Relaxed structures from a DFT study of these cases:
- tricarbonyl(cycloheptatriene)molybdenum adsorbed on Si(100)-(2×1), with one H on each dimer atom
- the reaction Si-H* + Mo(cht)(CO)3 → Si-Mo(CO)3(cht·H)* (Mo(cht)(CO)3 = tricarbonyl(cycloheptatriene)molybdenum) on Si(100)-(2×1), with one H on each dimer atom
- the reaction Mo(cht)(CO)3 → Mo(cht)(CO)2* + CO (Mo(cht)(CO)3 = tricarbonyl(cycloheptatriene)molybdenum) on Si(100)-(2×1), with one H on each dimer atom

They can include metastable forms and reference structures, such as a clean host or a free molecule. Learned potentials proposed many of the starting structures, and made any amorphous part.

A slab (C10H32MoO3Si56), relaxed in r2SCAN+rVV10 with the first 32 atoms held:
102
Lattice="10.8715 0 0 0 10.8715 0 0 0 32.5" pbc="T T F"
H 0.806 0.806 6.006
H 6.239 0.804 6
H 1.912 1.912 6.006
H 7.35 1.914 6
H 3.524 3.524 6.006
H 8.957 3.522 6
H 4.63 4.63 6.006
H 10.068 4.632 6
H 0.804 6.239 6
H 6.242 6.242 6.006
H 7.348 7.348 6.006
H 1.914 7.35 6
H 3.522 8.957 6
H 8.959 8.959 6.006
H 4.632 10.068 6
H 10.066 10.066 6.006
Si 0 0 6.928
Si 5.436 0 6.928
Si 2.718 2.718 6.928
Si 8.154 2.718 6.928
Si 0 5.436 6.928
Si 5.436 5.436 6.928
Si 2.718 8.154 6.928
Si 8.154 8.154 6.928
Si 4.077 1.359 8.287
Si 9.513 1.359 8.287
Si 1.359 4.077 8.287
Si 6.795 4.077 8.287
Si 4.077 6.795 8.287
Si 9.513 6.795 8.287
Si 1.359 9.513 8.287
Si 6.795 9.513 8.287
Si 8.132 0.023 9.645
Si 5.459 2.695 9.644
Si 10.849 2.742 9.644
Si 8.18 5.412 9.642
Si 2.693 5.46 9.645
Si 0.022 8.131 9.645
Si 5.412 8.177 9.642
Si 2.74 10.849 9.643
Si 1.36 1.359 10.918
Si 4.074 4.076 10.918
Si 6.798 6.797 10.912
Si 9.513 9.513 10.921
Si 6.797 1.362 11.084
Si 9.517 4.081 11.085
Si 1.353 6.792 11.087
Si 4.075 9.513 11.081
Si 0.001 0.002 12.236
Si 2.714 2.72 12.237
Si 5.441 5.436 12.222
Si 8.154 8.151 12.235
Si 5.434 0.002 12.479
Si 8.16 2.722 12.483
Si 10.87 5.436 12.499
Si 2.712 8.155 12.481
Si 9.596 1.291 13.728
Si 4.003 1.434 13.721
Si 1.434 3.997 13.74
Si 6.721 4.157 13.718
Si 4.154 6.719 13.707
Si 9.428 6.87 13.737
Si 6.868 9.441 13.718
Si 1.283 9.59 13.73
Si 2.219 0.507 14.946
Si 4.942 3.218 14.936
Si 3.248 4.919 14.921
Si 7.631 5.948 14.949
Si 5.934 7.651 14.931
Si 10.349 8.672 14.937
Si 8.653 10.377 14.936
Si 0.514 2.206 14.963
H 2.613 0.126 16.336
H 5.32 2.851 16.333
H 2.905 5.308 16.318
H 5.547 8.031 16.326
H 10.706 8.314 16.342
H 8.277 10.747 16.334
H 0.136 2.557 16.362
H 7.968 5.575 16.353
O 10.751 5.478 16.458
H 2.892 7.654 16.975
C 0.442 5.617 17.457
H 1.352 9.295 17.725
C 2.716 7.693 18.045
O 2.784 3.084 18.385
H 4.344 6.377 18.364
C 2.333 4.115 18.65
C 1.817 8.785 18.567
C 3.544 6.933 18.844
Mo 1.49 5.828 19.117
H 2.395 9.536 19.119
H 10.586 8.446 19.23
C 0.745 8.184 19.438
C 0.188 4.695 20.068
C 3.37 6.674 20.247
O 10.32 4.001 20.62
C 1.007 7.554 20.637
H 4.15 6.092 20.722
C 2.25 6.958 21.043
H 0.177 7.394 21.316
H 2.278 6.564 22.052

A slab (C10H32MoO3Si56), relaxed in r2SCAN+rVV10 with the first 32 atoms held:
102
Lattice="10.8715 0 0 0 10.8715 0 0 0 32.5" pbc="T T F"
H 0.806 0.806 6.006
H 6.239 0.804 6
H 1.912 1.912 6.006
H 7.35 1.914 6
H 3.524 3.524 6.006
H 8.957 3.522 6
H 4.63 4.63 6.006
H 10.068 4.632 6
H 0.804 6.239 6
H 6.242 6.242 6.006
H 7.348 7.348 6.006
H 1.914 7.35 6
H 3.522 8.957 6
H 8.959 8.959 6.006
H 4.632 10.068 6
H 10.066 10.066 6.006
Si 0 0 6.928
Si 5.436 0 6.928
Si 2.718 2.718 6.928
Si 8.154 2.718 6.928
Si 0 5.436 6.928
Si 5.436 5.436 6.928
Si 2.718 8.154 6.928
Si 8.154 8.154 6.928
Si 4.077 1.359 8.287
Si 9.513 1.359 8.287
Si 1.359 4.077 8.287
Si 6.795 4.077 8.287
Si 4.077 6.795 8.287
Si 9.513 6.795 8.287
Si 1.359 9.513 8.287
Si 6.795 9.513 8.287
Si 8.131 0.023 9.645
Si 5.46 2.694 9.645
Si 10.848 2.742 9.642
Si 8.178 5.413 9.643
Si 2.695 5.459 9.644
Si 0.022 8.132 9.646
Si 5.412 8.177 9.641
Si 2.742 10.848 9.643
Si 1.359 1.361 10.914
Si 4.078 4.076 10.918
Si 6.794 6.795 10.914
Si 9.512 9.513 10.922
Si 6.796 1.358 11.087
Si 9.514 4.076 11.083
Si 1.359 6.795 11.085
Si 4.078 9.512 11.083
Si 0.001 0.007 12.233
Si 2.718 2.716 12.231
Si 5.438 5.435 12.231
Si 8.147 8.153 12.233
Si 8.159 2.718 12.486
Si 0 5.434 12.485
Si 2.72 8.154 12.484
Si 5.436 10.867 12.486
Si 9.591 1.284 13.732
Si 3.998 1.429 13.723
Si 1.434 3.994 13.725
Si 6.725 4.156 13.723
Si 4.159 6.72 13.724
Si 9.431 6.869 13.721
Si 6.87 9.434 13.733
Si 1.285 9.595 13.719
Si 4.937 3.217 14.934
Si 3.236 4.918 14.929
Si 10.358 8.669 14.919
Si 2.211 0.506 14.953
Si 0.508 2.212 14.957
Si 7.647 5.943 14.953
Si 5.941 7.645 14.957
Si 8.657 10.369 14.951
H 2.606 0.119 16.34
H 0.134 2.612 16.345
H 5.308 2.847 16.333
H 2.876 5.278 16.333
H 8.035 5.547 16.34
H 5.539 8.019 16.345
H 10.742 8.286 16.307
H 8.283 10.746 16.344
H 0.505 5.954 17.224
H 2.174 7.598 17.246
O 8.051 8.123 18.009
O 0.049 0.079 18.055
C 0.821 6.291 18.206
C 1.82 7.275 18.219
C 9.069 8.092 18.557
C 0.056 9.921 18.581
H 10.03 5.25 19.042
H 2.873 8.911 19.09
C 0.062 5.787 19.313
C 2.32 8.012 19.343
Mo 10.847 8.133 19.4
C 0.279 6.041 20.652
C 2.046 7.782 20.675
C 10.058 8.906 21.048
H 2.37 5.681 21.056
C 1.609 6.451 21.237
H 10.386 5.702 21.341
H 2.388 8.533 21.378
O 9.632 9.317 22.036
H 1.502 6.545 22.317

A slab (C10H32MoO3Si56), relaxed in r2SCAN+rVV10 with the first 32 atoms held:
102
Lattice="10.8715 0 0 0 10.8715 0 0 0 32.5" pbc="T T F"
H 0.806 0.806 6.006
H 6.239 0.804 6
H 1.912 1.912 6.006
H 7.35 1.914 6
H 3.524 3.524 6.006
H 8.957 3.522 6
H 4.63 4.63 6.006
H 10.068 4.632 6
H 0.804 6.239 6
H 6.242 6.242 6.006
H 7.348 7.348 6.006
H 1.914 7.35 6
H 3.522 8.957 6
H 8.959 8.959 6.006
H 4.632 10.068 6
H 10.066 10.066 6.006
Si 0 0 6.928
Si 5.436 0 6.928
Si 2.718 2.718 6.928
Si 8.154 2.718 6.928
Si 0 5.436 6.928
Si 5.436 5.436 6.928
Si 2.718 8.154 6.928
Si 8.154 8.154 6.928
Si 4.077 1.359 8.287
Si 9.513 1.359 8.287
Si 1.359 4.077 8.287
Si 6.795 4.077 8.287
Si 4.077 6.795 8.287
Si 9.513 6.795 8.287
Si 1.359 9.513 8.287
Si 6.795 9.513 8.287
Si 8.131 0.024 9.643
Si 5.459 2.696 9.642
Si 10.849 2.742 9.645
Si 8.178 5.413 9.644
Si 2.694 5.459 9.644
Si 0.024 8.13 9.643
Si 5.413 8.177 9.644
Si 2.74 10.849 9.644
Si 1.36 1.362 10.92
Si 4.076 4.076 10.916
Si 6.796 6.794 10.918
Si 9.512 9.512 10.915
Si 6.797 1.362 11.081
Si 9.517 4.082 11.087
Si 1.355 6.791 11.085
Si 4.074 9.511 11.083
Si 2.718 2.723 12.236
Si 5.433 5.436 12.232
Si 8.159 8.15 12.233
Si -0.001 10.87 12.231
Si 5.435 0.003 12.476
Si 8.156 2.723 12.483
Si 0 5.437 12.499
Si 2.712 8.15 12.483
Si 9.589 1.285 13.721
Si 4.005 1.434 13.721
Si 1.441 4.003 13.737
Si 6.718 4.156 13.724
Si 4.145 6.714 13.725
Si 9.439 6.878 13.739
Si 6.867 9.438 13.71
Si 1.278 9.585 13.723
Si 2.22 0.496 14.936
Si 0.523 2.196 14.93
Si 4.933 3.222 14.943
Si 7.632 5.96 14.933
Si 5.93 7.657 14.931
Si 8.652 10.367 14.93
Si 3.231 4.925 14.959
Si 10.359 8.672 14.954
H 2.591 0.123 16.334
H 0.16 2.551 16.332
H 5.319 2.837 16.335
H 7.981 5.6 16.338
H 5.56 8.034 16.329
H 8.254 10.741 16.322
H 2.878 5.299 16.359
H 10.73 8.331 16.357
O 10.829 5.496 16.468
H 8.397 2.711 16.84
C 10.468 4.929 17.412
H 9.852 1.135 17.854
C 8.411 2.665 17.926
H 7.04 4.308 17.948
C 9.244 1.737 18.519
C 7.667 3.696 18.586
O 1.978 2.809 19.141
C 0.928 3.283 19.118
Mo 9.959 4.012 19.069
C 7.759 4.106 19.924
C 10.582 5.681 19.919
C 9.128 1.286 19.954
H 9.868 0.508 20.138
H 8.142 0.845 20.148
H 7.196 4.994 20.185
O 0.075 6.68 20.367
C 9.392 2.443 20.884
C 8.614 3.581 20.95
H 10.092 2.285 21.696
H 8.738 4.223 21.816

A slab (C10H32MoO3Si56), relaxed in r2SCAN+rVV10 with the first 32 atoms held:
102
Lattice="10.8715 0 0 0 10.8715 0 0 0 32.5" pbc="T T F"
H 0.806 0.806 6.006
H 6.239 0.804 6
H 1.912 1.912 6.006
H 7.35 1.914 6
H 3.524 3.524 6.006
H 8.957 3.522 6
H 4.63 4.63 6.006
H 10.068 4.632 6
H 0.804 6.239 6
H 6.242 6.242 6.006
H 7.348 7.348 6.006
H 1.914 7.35 6
H 3.522 8.957 6
H 8.959 8.959 6.006
H 4.632 10.068 6
H 10.066 10.066 6.006
Si 0 0 6.928
Si 5.436 0 6.928
Si 2.718 2.718 6.928
Si 8.154 2.718 6.928
Si 0 5.436 6.928
Si 5.436 5.436 6.928
Si 2.718 8.154 6.928
Si 8.154 8.154 6.928
Si 4.077 1.359 8.287
Si 9.513 1.359 8.287
Si 1.359 4.077 8.287
Si 6.795 4.077 8.287
Si 4.077 6.795 8.287
Si 9.513 6.795 8.287
Si 1.359 9.513 8.287
Si 6.795 9.513 8.287
Si 8.131 0.024 9.642
Si 5.459 2.696 9.642
Si 10.848 2.743 9.645
Si 8.177 5.414 9.645
Si 2.695 5.458 9.644
Si 0.024 8.128 9.642
Si 5.413 8.176 9.645
Si 2.741 10.849 9.644
Si 1.36 1.362 10.917
Si 4.077 4.076 10.918
Si 6.795 6.794 10.921
Si 9.511 9.509 10.912
Si 6.795 1.361 11.081
Si 9.516 4.083 11.087
Si 1.356 6.79 11.085
Si 4.075 9.51 11.084
Si 2.717 2.722 12.236
Si 5.435 5.435 12.236
Si 8.157 8.152 12.235
Si 0 10.866 12.223
Si 5.435 0.002 12.478
Si 8.153 2.723 12.481
Si 0.001 5.438 12.499
Si 2.715 8.148 12.483
Si 9.589 1.282 13.708
Si 4.002 1.433 13.72
Si 1.44 4.002 13.738
Si 6.718 4.152 13.731
Si 4.146 6.712 13.728
Si 9.438 6.879 13.738
Si 6.867 9.439 13.717
Si 1.28 9.586 13.718
Si 2.219 0.494 14.936
Si 0.519 2.189 14.92
Si 4.929 3.217 14.946
Si 7.636 5.957 14.939
Si 5.932 7.654 14.936
Si 10.361 8.676 14.949
Si 8.657 10.372 14.93
Si 3.231 4.923 14.962
H 2.586 0.117 16.333
H 0.134 2.536 16.316
H 5.308 2.821 16.336
H 7.994 5.6 16.343
H 5.561 8.031 16.334
H 8.275 10.758 16.325
H 2.879 5.301 16.361
H 10.734 8.341 16.353
O 10.829 5.563 16.511
H 8.666 2.549 16.925
C 10.685 4.977 17.496
H 7.013 4.054 17.714
C 8.618 2.687 18
H 9.94 1.056 18.27
O 2.357 2.635 18.385
C 7.517 3.562 18.544
C 1.32 3.072 18.654
C 9.377 1.834 18.774
H 6.763 2.96 19.066
Mo 10.466 3.885 19.126
H 7.833 5.64 19.288
C 8.103 4.604 19.459
C 0.705 5.174 20.123
C 9.628 1.962 20.183
H 10.214 1.17 20.634
C 8.726 4.302 20.651
O 1.383 5.906 20.704
C 9.33 3.05 21.018
H 8.875 5.108 21.362
H 9.718 2.989 22.027

A slab (C10H32MoO3Si56), relaxed in r2SCAN+rVV10 with the first 32 atoms held:
102
Lattice="10.8715 0 0 0 10.8715 0 0 0 32.5" pbc="T T F"
H 0.806 0.806 6.006
H 6.239 0.804 6
H 1.912 1.912 6.006
H 7.35 1.914 6
H 3.524 3.524 6.006
H 8.957 3.522 6
H 4.63 4.63 6.006
H 10.068 4.632 6
H 0.804 6.239 6
H 6.242 6.242 6.006
H 7.348 7.348 6.006
H 1.914 7.35 6
H 3.522 8.957 6
H 8.959 8.959 6.006
H 4.632 10.068 6
H 10.066 10.066 6.006
Si 0 0 6.928
Si 5.436 0 6.928
Si 2.718 2.718 6.928
Si 8.154 2.718 6.928
Si 0 5.436 6.928
Si 5.436 5.436 6.928
Si 2.718 8.154 6.928
Si 8.154 8.154 6.928
Si 4.077 1.359 8.287
Si 9.513 1.359 8.287
Si 1.359 4.077 8.287
Si 6.795 4.077 8.287
Si 4.077 6.795 8.287
Si 9.513 6.795 8.287
Si 1.359 9.513 8.287
Si 6.795 9.513 8.287
Si 8.132 0.023 9.644
Si 5.459 2.695 9.645
Si 10.849 2.74 9.642
Si 8.177 5.413 9.643
Si 2.696 5.46 9.644
Si 0.025 8.131 9.645
Si 5.41 8.178 9.642
Si 2.741 10.848 9.644
Si 1.358 1.359 10.917
Si 4.077 4.079 10.919
Si 6.79 6.794 10.912
Si 9.517 9.516 10.92
Si 6.794 1.357 11.085
Si 9.514 4.076 11.081
Si 1.366 6.799 11.087
Si 4.074 9.51 11.086
Si 0.006 0.001 12.241
Si 2.719 2.717 12.23
Si 5.433 5.441 12.237
Si 8.148 8.155 12.222
Si 8.157 2.716 12.482
Si 0.006 5.435 12.476
Si 2.72 8.156 12.499
Si 5.432 10.869 12.483
Si 9.591 1.286 13.73
Si 3.995 1.43 13.723
Si 1.435 3.998 13.722
Si 6.72 4.149 13.717
Si 4.159 6.723 13.742
Si 9.437 6.871 13.702
Si 6.871 9.434 13.72
Si 1.288 9.595 13.741
Si 4.934 3.216 14.935
Si 3.234 4.918 14.935
Si 7.655 5.939 14.925
Si 10.349 8.664 14.919
Si 8.654 10.367 14.939
Si 2.211 0.516 14.963
Si 0.507 2.217 14.952
Si 5.959 7.645 14.951
H 0.128 2.615 16.342
H 5.31 2.843 16.333
H 2.862 5.27 16.337
H 8.042 5.554 16.319
H 10.693 8.26 16.312
H 8.274 10.729 16.337
H 2.604 0.168 16.357
H 5.625 8.017 16.356
O 2.84 8.159 16.627
H 10.57 5.657 17.216
C 2.196 7.968 17.57
H 8.986 7.148 18.085
H 1.737 4.986 18.217
O 0.168 10.65 18.219
C 10.695 5.921 18.261
C 0.461 9.597 18.592
C 9.747 6.813 18.781
C 1.016 5.433 18.892
Mo 1.001 7.775 19.117
C 9.749 7.451 20.066
H 9.09 8.309 20.15
C 1.396 5.612 20.206
C 2.405 8.516 20.305
H 2.403 5.306 20.464
O 3.208 8.903 21.035
C 10.589 7.188 21.13
C 0.441 5.881 21.343
H 10.601 5.053 21.46
H 10.541 7.875 21.966
H 1.01 5.945 22.27

A slab (C10H32MoO3Si56), relaxed in r2SCAN+rVV10 with the first 32 atoms held:
102
Lattice="10.8715 0 0 0 10.8715 0 0 0 32.5" pbc="T T F"
H 0.806 0.806 6.006
H 6.239 0.804 6
H 1.912 1.912 6.006
H 7.35 1.914 6
H 3.524 3.524 6.006
H 8.957 3.522 6
H 4.63 4.63 6.006
H 10.068 4.632 6
H 0.804 6.239 6
H 6.242 6.242 6.006
H 7.348 7.348 6.006
H 1.914 7.35 6
H 3.522 8.957 6
H 8.959 8.959 6.006
H 4.632 10.068 6
H 10.066 10.066 6.006
Si 0 0 6.928
Si 5.436 0 6.928
Si 2.718 2.718 6.928
Si 8.154 2.718 6.928
Si 0 5.436 6.928
Si 5.436 5.436 6.928
Si 2.718 8.154 6.928
Si 8.154 8.154 6.928
Si 4.077 1.359 8.287
Si 9.513 1.359 8.287
Si 1.359 4.077 8.287
Si 6.795 4.077 8.287
Si 4.077 6.795 8.287
Si 9.513 6.795 8.287
Si 1.359 9.513 8.287
Si 6.795 9.513 8.287
Si 8.131 0.023 9.644
Si 5.458 2.696 9.644
Si 10.849 2.742 9.643
Si 8.177 5.414 9.642
Si 2.695 5.46 9.645
Si 0.024 8.131 9.644
Si 5.412 8.177 9.644
Si 2.741 10.848 9.643
Si 1.359 1.358 10.916
Si 4.078 4.08 10.92
Si 6.795 6.795 10.916
Si 9.514 9.512 10.918
Si 6.792 1.358 11.084
Si 9.515 4.08 11.082
Si 1.363 6.8 11.087
Si 4.073 9.509 11.085
Si 2.718 2.717 12.231
Si 5.437 5.441 12.236
Si 8.151 8.155 12.232
Si 0.005 10.868 12.233
Si 8.153 2.721 12.476
Si 0.002 5.441 12.483
Si 2.719 8.156 12.499
Si 5.43 10.868 12.483
Si 9.585 1.285 13.711
Si 3.996 1.432 13.723
Si 1.436 4.003 13.722
Si 6.723 4.153 13.721
Si 4.159 6.722 13.736
Si 9.436 6.874 13.724
Si 6.863 9.432 13.725
Si 1.285 9.596 13.739
Si 0.499 2.214 14.931
Si 4.938 3.214 14.936
Si 3.242 4.914 14.929
Si 7.651 5.94 14.943
Si 10.35 8.677 14.934
Si 8.648 10.375 14.932
Si 2.206 0.519 14.955
Si 5.949 7.643 14.959
H 0.101 2.588 16.322
H 5.309 2.842 16.334
H 2.881 5.273 16.33
H 8.038 5.556 16.336
H 10.699 8.316 16.339
H 8.277 10.753 16.329
H 2.578 0.179 16.358
H 5.597 8.017 16.359
O 2.682 8.217 16.469
H 0.261 5.437 16.846
C 2.33 7.649 17.415
H 1.731 3.861 17.836
C 0.283 5.383 17.931
H 9.776 7.019 17.976
C 1.125 4.454 18.51
C 10.409 6.405 18.605
O 4.729 5.545 19.132
C 3.676 6.011 19.116
Mo 1.831 6.728 19.074
C 1.023 3.99 19.942
C 10.508 6.803 19.946
C 2.443 8.399 19.927
H 1.771 3.217 20.114
H 0.043 3.539 20.139
H 9.943 7.686 20.218
O 2.802 9.398 20.381
C 1.286 5.142 20.881
C 0.501 6.273 20.962
H 1.992 4.981 21.687
H 0.627 6.908 21.832

A slab (C9H32MoO2Si56), relaxed in r2SCAN+rVV10 with the first 32 atoms held:
100
Lattice="10.8715 0 0 0 10.8715 0 0 0 32.5" pbc="T T F"
H 0.806 0.806 6.006
H 6.239 0.804 6
H 1.912 1.912 6.006
H 7.35 1.914 6
H 3.524 3.524 6.006
H 8.957 3.522 6
H 4.63 4.63 6.006
H 10.068 4.632 6
H 0.804 6.239 6
H 6.242 6.242 6.006
H 7.348 7.348 6.006
H 1.914 7.35 6
H 3.522 8.957 6
H 8.959 8.959 6.006
H 4.632 10.068 6
H 10.066 10.066 6.006
Si 0 0 6.928
Si 5.436 0 6.928
Si 2.718 2.718 6.928
Si 8.154 2.718 6.928
Si 0 5.436 6.928
Si 5.436 5.436 6.928
Si 2.718 8.154 6.928
Si 8.154 8.154 6.928
Si 4.077 1.359 8.287
Si 9.513 1.359 8.287
Si 1.359 4.077 8.287
Si 6.795 4.077 8.287
Si 4.077 6.795 8.287
Si 9.513 6.795 8.287
Si 1.359 9.513 8.287
Si 6.795 9.513 8.287
Si 8.127 0.026 9.643
Si 5.453 2.698 9.649
Si 10.851 2.744 9.643
Si 8.182 5.411 9.641
Si 2.695 5.456 9.648
Si 0.025 8.126 9.645
Si 5.413 8.178 9.641
Si 2.742 10.85 9.64
Si 1.365 1.364 10.914
Si 4.064 4.07 10.936
Si 6.796 6.792 10.906
Si 9.511 9.513 10.909
Si 6.793 1.364 11.086
Si 9.524 4.084 11.085
Si 1.357 6.786 11.091
Si 4.074 9.513 11.079
Si 0.004 0.003 12.212
Si 5.44 5.438 12.226
Si 8.156 8.147 12.22
Si 2.701 2.711 12.269
Si 5.423 0.006 12.479
Si 8.168 2.723 12.476
Si 0.01 5.427 12.511
Si 2.717 8.152 12.479
Si 9.63 1.308 13.704
Si 6.73 4.156 13.711
Si 4.155 6.718 13.716
Si 9.44 6.88 13.727
Si 6.864 9.438 13.693
Si 1.28 9.595 13.705
Si 3.993 1.426 13.753
Si 1.429 3.985 13.787
Si 4.958 3.221 14.94
Si 7.638 5.961 14.927
Si 5.939 7.66 14.926
Si 10.358 8.687 14.923
Si 8.663 10.377 14.873
Si 2.193 0.487 14.963
Si 3.257 4.926 14.953
Si 0.483 2.209 15.093
H 2.582 0.029 16.33
H 10.234 1.853 16.314
H 5.393 2.857 16.32
H 8.003 5.612 16.333
H 5.569 8.04 16.324
H 10.711 8.391 16.34
H 8.275 10.696 16.281
H 2.941 5.32 16.356
O 0.136 5.745 16.419
C 0.073 4.66 16.811
H 8.076 1.411 17.455
H 7.597 3.688 17.512
C 1.854 2.677 17.602
Mo 10.793 2.887 17.632
O 3.004 2.538 17.65
C 8.612 1.995 18.195
C 8.324 3.332 18.233
H 9.624 0.185 18.743
C 9.625 1.257 18.905
H 8.481 5.298 19.009
C 8.774 4.289 19.301
C 10.279 4.246 19.437
H 10.777 5.203 19.538
C 10.668 1.769 19.687
C 0.138 3.141 19.894
H 0.505 1.041 20.066
H 1.12 3.317 20.32
H 8.276 4.075 20.256

A slab (C9H32MoO2Si56), relaxed in r2SCAN+rVV10 with the first 32 atoms held:
100
Lattice="10.8715 0 0 0 10.8715 0 0 0 32.5" pbc="T T F"
H 0.806 0.806 6.006
H 6.239 0.804 6
H 1.912 1.912 6.006
H 7.35 1.914 6
H 3.524 3.524 6.006
H 8.957 3.522 6
H 4.63 4.63 6.006
H 10.068 4.632 6
H 0.804 6.239 6
H 6.242 6.242 6.006
H 7.348 7.348 6.006
H 1.914 7.35 6
H 3.522 8.957 6
H 8.959 8.959 6.006
H 4.632 10.068 6
H 10.066 10.066 6.006
Si 0 0 6.928
Si 5.436 0 6.928
Si 2.718 2.718 6.928
Si 8.154 2.718 6.928
Si 0 5.436 6.928
Si 5.436 5.436 6.928
Si 2.718 8.154 6.928
Si 8.154 8.154 6.928
Si 4.077 1.359 8.287
Si 9.513 1.359 8.287
Si 1.359 4.077 8.287
Si 6.795 4.077 8.287
Si 4.077 6.795 8.287
Si 9.513 6.795 8.287
Si 1.359 9.513 8.287
Si 6.795 9.513 8.287
Si 8.126 0.025 9.643
Si 5.452 2.698 9.649
Si 10.851 2.744 9.643
Si 8.182 5.411 9.64
Si 2.695 5.455 9.649
Si 0.025 8.125 9.643
Si 5.413 8.179 9.641
Si 2.742 10.851 9.64
Si 1.368 1.367 10.914
Si 4.063 4.069 10.938
Si 6.797 6.792 10.907
Si 9.51 9.509 10.906
Si 6.792 1.364 11.086
Si 9.523 4.084 11.085
Si 1.358 6.786 11.091
Si 4.074 9.514 11.079
Si 5.44 5.438 12.225
Si 8.157 8.146 12.222
Si 0.007 10.869 12.203
Si 2.699 2.714 12.275
Si 5.42 0.007 12.482
Si 8.168 2.722 12.474
Si 0.008 5.429 12.512
Si 2.718 8.152 12.479
Si 9.634 1.302 13.69
Si 6.73 4.155 13.708
Si 4.156 6.718 13.716
Si 9.441 6.879 13.733
Si 6.863 9.438 13.693
Si 1.278 9.595 13.701
Si 3.989 1.426 13.76
Si 1.423 3.99 13.794
Si 4.959 3.223 14.943
Si 7.639 5.957 14.929
Si 5.941 7.659 14.927
Si 10.357 8.691 14.925
Si 8.662 10.381 14.87
Si 2.185 0.482 14.966
Si 3.257 4.929 14.957
Si 0.478 2.219 15.082
H 10.08 2.192 16.176
H 2.568 0.015 16.33
H 5.407 2.867 16.321
H 8.005 5.602 16.334
H 5.569 8.039 16.325
H 10.715 8.41 16.343
H 8.266 10.713 16.272
H 2.943 5.328 16.358
O 0.174 5.846 16.702
C 0.096 4.731 16.995
H 7.981 1.596 17.327
O 2.995 2.52 17.535
C 1.843 2.662 17.533
Mo 10.786 2.884 17.639
H 7.67 3.865 17.716
C 8.577 2.03 18.124
H 9.493 0.105 18.364
C 8.386 3.367 18.36
C 9.562 1.14 18.676
H 8.681 5.2 19.378
C 10.642 1.478 19.504
C 8.911 4.145 19.535
C 10.41 3.992 19.643
H 0.447 0.667 19.751
C 0.189 2.782 19.91
H 0.1 4.886 19.893
H 1.191 2.832 20.322
H 8.409 3.844 20.464
